Relaxed structures from a DFT study of acetylacetone (enol) adsorbed on amorphous Si3N4 with 4.3 NH2 and 4.3 NH per nm²

They can include metastable forms and reference structures, such as a clean host or a free molecule. Learned potentials proposed many of the starting structures, and made any amorphous part.

A slab (C5H36N46O2Si31), relaxed in r2SCAN+rVV10 with the first 39 atoms held:
120
Lattice="10.7284 0 0 0.5929 10.8538 0 0 0 30" pbc="T T F"
H 2.188 4.547 5
H 5.754 2.33 5.18
H 10.494 4.261 5.169
H 3.997 7.335 5.398
H 6.981 8.052 5.417
H 3.483 2.948 5.589
H 6.258 10.457 5.727
H 5.228 4.859 5.786
Si 1.007 4.577 5.898
H 1.956 8.568 6.009
H 10.335 1.802 6.179
N 3.734 6.919 6.282
Si 5.192 1.868 6.478
N 3.711 2.662 6.536
N 8.811 6.255 6.483
H 2.967 10.382 6.474
N 5.474 0.144 6.553
H 8.732 0.884 6.606
H 11.187 8.916 6.608
N 0.959 6.191 6.706
Si 7.428 7.49 6.714
N 8.138 0.096 6.828
Si 4.791 5.75 6.882
Si 2.231 7.385 6.867
N 10.335 8.554 7.019
N 1.193 3.546 7.276
Si 10.277 6.88 7.401
N 3.258 10.443 7.433
Si 10.619 2.415 7.501
N 6.178 6.616 7.522
Si 6.697 0.455 7.707
N 6.376 2.136 7.84
Si 2.889 3.427 7.774
Si 9.291 9.658 7.783
Si 8.696 4.95 7.914
N 7.897 8.588 7.904
N 9.094 3.269 7.985
N 3.942 4.813 8.137
N 2.371 7.853 8.543
Si 2.258 0.794 8.617
N 0.535 1.135 8.563
Si 3.486 9.261 8.629
Si 7.498 3.029 8.836
N 9.803 5.961 8.785
N 7.274 4.74 8.89
N 3.074 2.259 8.995
N 4.98 8.627 9.002
Si 6.64 8.916 9.039
Si 6.425 6.199 9.214
N 7.101 10.53 9.345
N 9.643 10.509 9.321
Si 3.917 5.097 9.824
N 3.42 10.557 9.812
Si 10.519 0.27 9.901
Si 1.962 7.064 10.101
N 7.046 7.587 10.093
N 5.015 6.283 10.247
N 2.29 5.344 10.268
Si 10.039 5.737 10.444
N 7.792 2.458 10.453
Si 8.419 10.337 10.516
Si 3.649 2.447 10.621
N 4.624 3.792 10.596
Si 4.701 7.941 10.616
N 0.957 9.688 10.628
N 10.53 4.109 10.818
N 11.106 7.053 10.76
N 3.034 7.991 11.14
N 4.742 1.271 11.238
N 10.474 1.355 11.273
Si 9.434 2.775 11.276
Si 4.382 10.709 11.262
Si 1.464 4.251 11.392
Si 10.635 8.571 11.427
N 8.954 8.864 11.398
Si 6.451 1.785 11.537
H 5.09 4.008 11.473
N 8.725 6.013 11.506
Si 7.92 7.499 11.542
N 2.217 2.684 11.579
N 5.262 9.277 11.586
Si 2.149 9.362 11.834
N 7.377 0.394 11.898
Si 1.262 1.39 12.238
H 8.58 5.312 12.224
N 2.949 10.824 12.327
H 5.771 9.101 12.444
H 7.878 10.697 12.738
N 6.2 2.924 12.789
N 9.023 3.213 12.909
N 0.874 8.78 12.884
N 1.579 4.941 12.967
N 7.023 7.594 13.025
H 1.153 5.843 13.124
H 6.978 3.452 13.158
H 6.513 6.767 13.309
H 5.447 2.77 13.441
H 9.849 3.567 13.381
H 8.661 2.457 13.483
H 1.025 8.037 13.553
H 1.411 4.309 13.738
N 0.779 1.785 13.848
H 7.538 7.966 13.811
H 10.591 1.466 14.135
H 1.458 1.52 14.55
H 4.519 9.795 14.478
H 10.622 9.86 14.736
O 5.663 0.797 14.91
H 6.622 1.164 14.883
O 8.134 1.018 15.066
C 6.381 10.399 15.292
C 5.102 9.655 15.393
C 8.798 10.672 15.438
H 5.267 8.594 15.569
C 7.622 9.871 15.57
C 10.14 10.073 15.701
H 7.7 8.849 15.914
H 4.507 10.068 16.212
H 10.766 10.793 16.23
H 10.077 9.145 16.268

A slab (C5H36N46O2Si31), relaxed in r2SCAN+rVV10 with the first 39 atoms held:
120
Lattice="10.7284 0 0 0.5929 10.8538 0 0 0 30" pbc="T T F"
H 2.188 4.547 5
H 5.754 2.33 5.18
H 10.494 4.261 5.169
H 3.997 7.335 5.398
H 6.981 8.052 5.417
H 3.483 2.948 5.589
H 6.258 10.457 5.727
H 5.228 4.859 5.786
Si 1.007 4.577 5.898
H 1.956 8.568 6.009
H 10.335 1.802 6.179
N 3.734 6.919 6.282
Si 5.192 1.868 6.478
N 3.711 2.662 6.536
N 8.811 6.255 6.483
H 2.967 10.382 6.474
N 5.474 0.144 6.553
H 8.732 0.884 6.606
H 11.187 8.916 6.608
N 0.959 6.191 6.706
Si 7.428 7.49 6.714
N 8.138 0.096 6.828
Si 4.791 5.75 6.882
Si 2.231 7.385 6.867
N 10.335 8.554 7.019
N 1.193 3.546 7.276
Si 10.277 6.88 7.401
N 3.258 10.443 7.433
Si 10.619 2.415 7.501
N 6.178 6.616 7.522
Si 6.697 0.455 7.707
N 6.376 2.136 7.84
Si 2.889 3.427 7.774
Si 9.291 9.658 7.783
Si 8.696 4.95 7.914
N 7.897 8.588 7.904
N 9.094 3.269 7.985
N 3.942 4.813 8.137
N 2.371 7.853 8.543
Si 2.258 0.794 8.616
N 0.535 1.138 8.566
Si 3.483 9.26 8.629
Si 7.498 3.028 8.839
N 9.803 5.96 8.786
N 7.275 4.74 8.894
N 3.076 2.257 8.993
N 4.978 8.629 9.002
Si 6.637 8.916 9.036
Si 6.421 6.197 9.214
N 7.097 10.529 9.341
N 9.639 10.519 9.321
Si 3.917 5.096 9.824
N 3.42 10.556 9.809
Si 10.518 0.271 9.903
Si 1.964 7.067 10.098
N 7.036 7.588 10.094
N 5.011 6.284 10.248
N 2.289 5.346 10.262
Si 10.045 5.739 10.447
N 7.794 2.456 10.458
Si 8.414 10.342 10.513
Si 3.651 2.448 10.619
N 4.628 3.792 10.595
Si 4.699 7.944 10.614
N 0.958 9.684 10.613
N 10.533 4.109 10.821
N 11.109 7.058 10.753
N 3.033 7.994 11.14
N 4.739 1.268 11.24
N 10.473 1.351 11.283
Si 9.435 2.777 11.283
Si 4.378 10.707 11.258
Si 1.469 4.259 11.394
Si 10.631 8.573 11.419
N 8.95 8.862 11.386
Si 6.447 1.787 11.539
H 5.077 4.002 11.484
N 8.748 6.031 11.522
Si 7.913 7.5 11.537
N 2.219 2.69 11.573
N 5.263 9.277 11.593
Si 2.143 9.366 11.831
N 7.369 0.392 11.903
Si 1.266 1.403 12.233
H 8.551 5.301 12.199
N 2.942 10.83 12.317
H 5.747 9.127 12.471
H 7.732 10.645 12.684
N 6.188 2.923 12.791
N 9.017 3.227 12.909
N 0.861 8.806 12.873
N 1.607 4.974 12.95
N 6.988 7.567 13.018
H 6.968 3.459 13.142
H 1.279 5.92 13.077
H 6.264 6.858 13.092
H 9.851 3.547 13.392
H 8.613 2.494 13.482
H 5.489 2.73 13.494
H 0.977 8.124 13.609
N 0.807 1.857 13.835
H 1.408 4.391 13.75
H 7.578 7.472 13.836
H 9.79 10.435 13.985
H 10.707 1.414 14.21
H 1.554 1.777 14.513
H 3.92 10.821 14.514
H 9.146 9.136 14.988
C 9.359 10.203 14.965
H 6.714 9.428 15.113
C 7.544 0.154 15.196
C 6.864 10.49 15.239
O 7.752 1.447 15.347
C 5.154 0.497 15.464
H 6.805 1.841 15.473
C 4.369 10.773 15.516
O 5.308 1.737 15.6
H 10.113 10.439 15.718
H 4.376 9.727 15.821
H 3.157 0.506 16.194

A slab (C5H36N46O2Si31), relaxed in r2SCAN+rVV10 with the first 39 atoms held:
120
Lattice="10.7284 0 0 0.5929 10.8538 0 0 0 30" pbc="T T F"
H 2.188 4.547 5
H 5.754 2.33 5.18
H 10.494 4.261 5.169
H 3.997 7.335 5.398
H 6.981 8.052 5.417
H 3.483 2.948 5.589
H 6.258 10.457 5.727
H 5.228 4.859 5.786
Si 1.007 4.577 5.898
H 1.956 8.568 6.009
H 10.335 1.802 6.179
N 3.734 6.919 6.282
Si 5.192 1.868 6.478
N 3.711 2.662 6.536
N 8.811 6.255 6.483
H 2.967 10.382 6.474
N 5.474 0.144 6.553
H 8.732 0.884 6.606
H 11.187 8.916 6.608
N 0.959 6.191 6.706
Si 7.428 7.49 6.714
N 8.138 0.096 6.828
Si 4.791 5.75 6.882
Si 2.231 7.385 6.867
N 10.335 8.554 7.019
N 1.193 3.546 7.276
Si 10.277 6.88 7.401
N 3.258 10.443 7.433
Si 10.619 2.415 7.501
N 6.178 6.616 7.522
Si 6.697 0.455 7.707
N 6.376 2.136 7.84
Si 2.889 3.427 7.774
Si 9.291 9.658 7.783
Si 8.696 4.95 7.914
N 7.897 8.588 7.904
N 9.094 3.269 7.985
N 3.942 4.813 8.137
N 2.371 7.853 8.543
Si 2.249 0.792 8.614
N 0.529 1.142 8.566
Si 3.477 9.261 8.637
Si 7.494 3.032 8.846
N 9.796 5.96 8.786
N 7.276 4.75 8.899
N 3.071 2.255 8.988
N 4.977 8.642 8.992
Si 6.625 8.934 9.009
Si 6.409 6.203 9.217
N 7.1 10.535 9.345
N 9.645 10.51 9.311
Si 3.93 5.073 9.826
N 3.386 10.556 9.816
Si 10.509 0.282 9.902
Si 2.011 7.062 10.099
N 6.941 7.645 10.146
N 5.001 6.273 10.226
N 2.317 5.339 10.298
Si 10.055 5.747 10.449
N 7.776 2.463 10.463
Si 8.424 10.304 10.502
Si 3.639 2.432 10.615
N 4.634 3.766 10.598
Si 4.796 7.946 10.633
N 0.948 9.703 10.639
N 0.411 7.056 10.695
N 10.53 4.115 10.831
N 3.08 8.008 11.138
N 4.716 1.24 11.224
N 10.439 1.356 11.281
Si 9.415 2.79 11.291
N 8.969 8.823 11.33
Si 4.323 10.701 11.284
Si 1.457 4.255 11.397
Si 10.639 8.539 11.359
Si 6.425 1.747 11.525
H 5.094 3.971 11.484
N 8.761 6.047 11.527
N 2.202 2.674 11.564
Si 7.892 7.491 11.568
N 5.22 9.286 11.698
Si 2.147 9.346 11.826
N 7.248 0.275 11.878
H 6.179 9.584 11.862
H 8.489 5.269 12.122
Si 1.233 1.401 12.245
N 2.896 10.821 12.338
H 7.718 0.132 12.765
N 6.171 2.861 12.794
N 8.989 3.261 12.899
N 1.472 5.045 12.945
N 0.878 8.67 12.865
N 6.952 7.396 12.987
H 2.307 5.599 13.099
H 6.959 3.367 13.172
H 1.067 7.786 13.328
H 6.265 8.075 13.272
H 9.791 3.663 13.37
H 8.617 2.549 13.527
H 5.512 2.592 13.509
H 1.36 4.405 13.724
N 0.741 1.842 13.833
H 7.316 6.871 13.766
H 10.771 9.586 13.838
H 10.597 1.437 14.158
H 9.587 7.523 14.287
O 10.099 10.195 14.347
H 1.449 1.681 14.538
O 7.881 1.477 14.998
C 9.24 9.495 15.057
C 9.542 8.041 15.249
H 5.041 0.624 15.255
C 7.165 0.601 15.489
C 8.125 10.067 15.604
H 10.522 7.926 15.719
H 8.793 7.561 15.875
C 5.78 0.962 15.989
H 5.697 2.041 16.107
H 7.455 9.413 16.146
H 5.544 0.463 16.93

A slab (C5H36N46O2Si31), relaxed in r2SCAN+rVV10 with the first 39 atoms held:
120
Lattice="10.7284 0 0 0.5929 10.8538 0 0 0 30" pbc="T T F"
H 2.188 4.547 5
H 5.754 2.33 5.18
H 10.494 4.261 5.169
H 3.997 7.335 5.398
H 6.981 8.052 5.417
H 3.483 2.948 5.589
H 6.258 10.457 5.727
H 5.228 4.859 5.786
Si 1.007 4.577 5.898
H 1.956 8.568 6.009
H 10.335 1.802 6.179
N 3.734 6.919 6.282
Si 5.192 1.868 6.478
N 3.711 2.662 6.536
N 8.811 6.255 6.483
H 2.967 10.382 6.474
N 5.474 0.144 6.553
H 8.732 0.884 6.606
H 11.187 8.916 6.608
N 0.959 6.191 6.706
Si 7.428 7.49 6.714
N 8.138 0.096 6.828
Si 4.791 5.75 6.882
Si 2.231 7.385 6.867
N 10.335 8.554 7.019
N 1.193 3.546 7.276
Si 10.277 6.88 7.401
N 3.258 10.443 7.433
Si 10.619 2.415 7.501
N 6.178 6.616 7.522
Si 6.697 0.455 7.707
N 6.376 2.136 7.84
Si 2.889 3.427 7.774
Si 9.291 9.658 7.783
Si 8.696 4.95 7.914
N 7.897 8.588 7.904
N 9.094 3.269 7.985
N 3.942 4.813 8.137
N 2.371 7.853 8.543
Si 2.258 0.795 8.614
N 0.537 1.137 8.562
Si 3.486 9.26 8.63
Si 7.496 3.031 8.835
N 9.805 5.958 8.788
N 7.271 4.74 8.884
N 3.075 2.261 8.998
N 4.98 8.63 9.012
Si 6.642 8.913 9.043
Si 6.428 6.201 9.217
N 7.1 10.531 9.343
N 9.643 10.518 9.316
Si 3.915 5.103 9.82
N 3.419 10.56 9.807
Si 10.523 0.265 9.899
Si 1.957 7.073 10.105
N 7.047 7.585 10.094
N 5.014 6.283 10.247
N 2.29 5.35 10.269
N 7.788 2.466 10.455
Si 10.029 5.742 10.452
Si 8.421 10.336 10.51
Si 3.65 2.45 10.621
N 4.631 3.794 10.593
Si 4.704 7.94 10.625
N 0.96 9.679 10.615
N 10.528 4.115 10.843
N 11.101 7.055 10.769
N 3.033 7.993 11.148
N 4.736 1.27 11.242
N 10.482 1.355 11.27
Si 9.43 2.772 11.276
Si 4.374 10.705 11.254
Si 1.468 4.267 11.399
Si 10.624 8.579 11.43
N 8.946 8.865 11.379
Si 6.45 1.774 11.535
H 5.086 4.048 11.461
N 8.697 6.002 11.496
N 2.225 2.698 11.585
Si 7.91 7.502 11.559
N 5.27 9.283 11.587
Si 2.139 9.365 11.842
N 7.388 0.396 11.892
Si 1.269 1.4 12.225
H 8.639 5.347 12.268
N 2.945 10.829 12.319
H 5.665 9.099 12.501
H 7.887 10.688 12.727
N 6.196 2.826 12.861
N 8.998 3.171 12.918
N 0.852 8.821 12.882
N 1.621 4.986 12.959
N 7.05 7.578 13.046
H 1.311 5.942 13.056
H 6.888 3.491 13.173
H 5.292 2.912 13.293
H 8.536 2.4 13.393
H 9.861 3.336 13.43
H 6.695 6.73 13.46
H 0.946 8.165 13.642
H 1.323 4.422 13.744
H 7.342 8.246 13.749
N 0.8 1.836 13.839
H 4.733 0.533 14.076
H 0.09 1.219 14.224
H 1.597 1.792 14.467
O 7.758 10.028 14.77
C 4.975 0.063 15.036
H 5.22 9.885 14.991
H 9.178 10.544 15.083
C 6.457 0.111 15.227
O 9.212 0.39 15.483
H 4.442 0.611 15.813
H 9.828 2.906 15.84
C 7.056 1.231 15.873
C 8.423 1.331 15.963
H 6.439 2.031 16.254
C 9.139 2.479 16.573
H 8.447 3.245 16.915
H 9.742 2.129 17.413
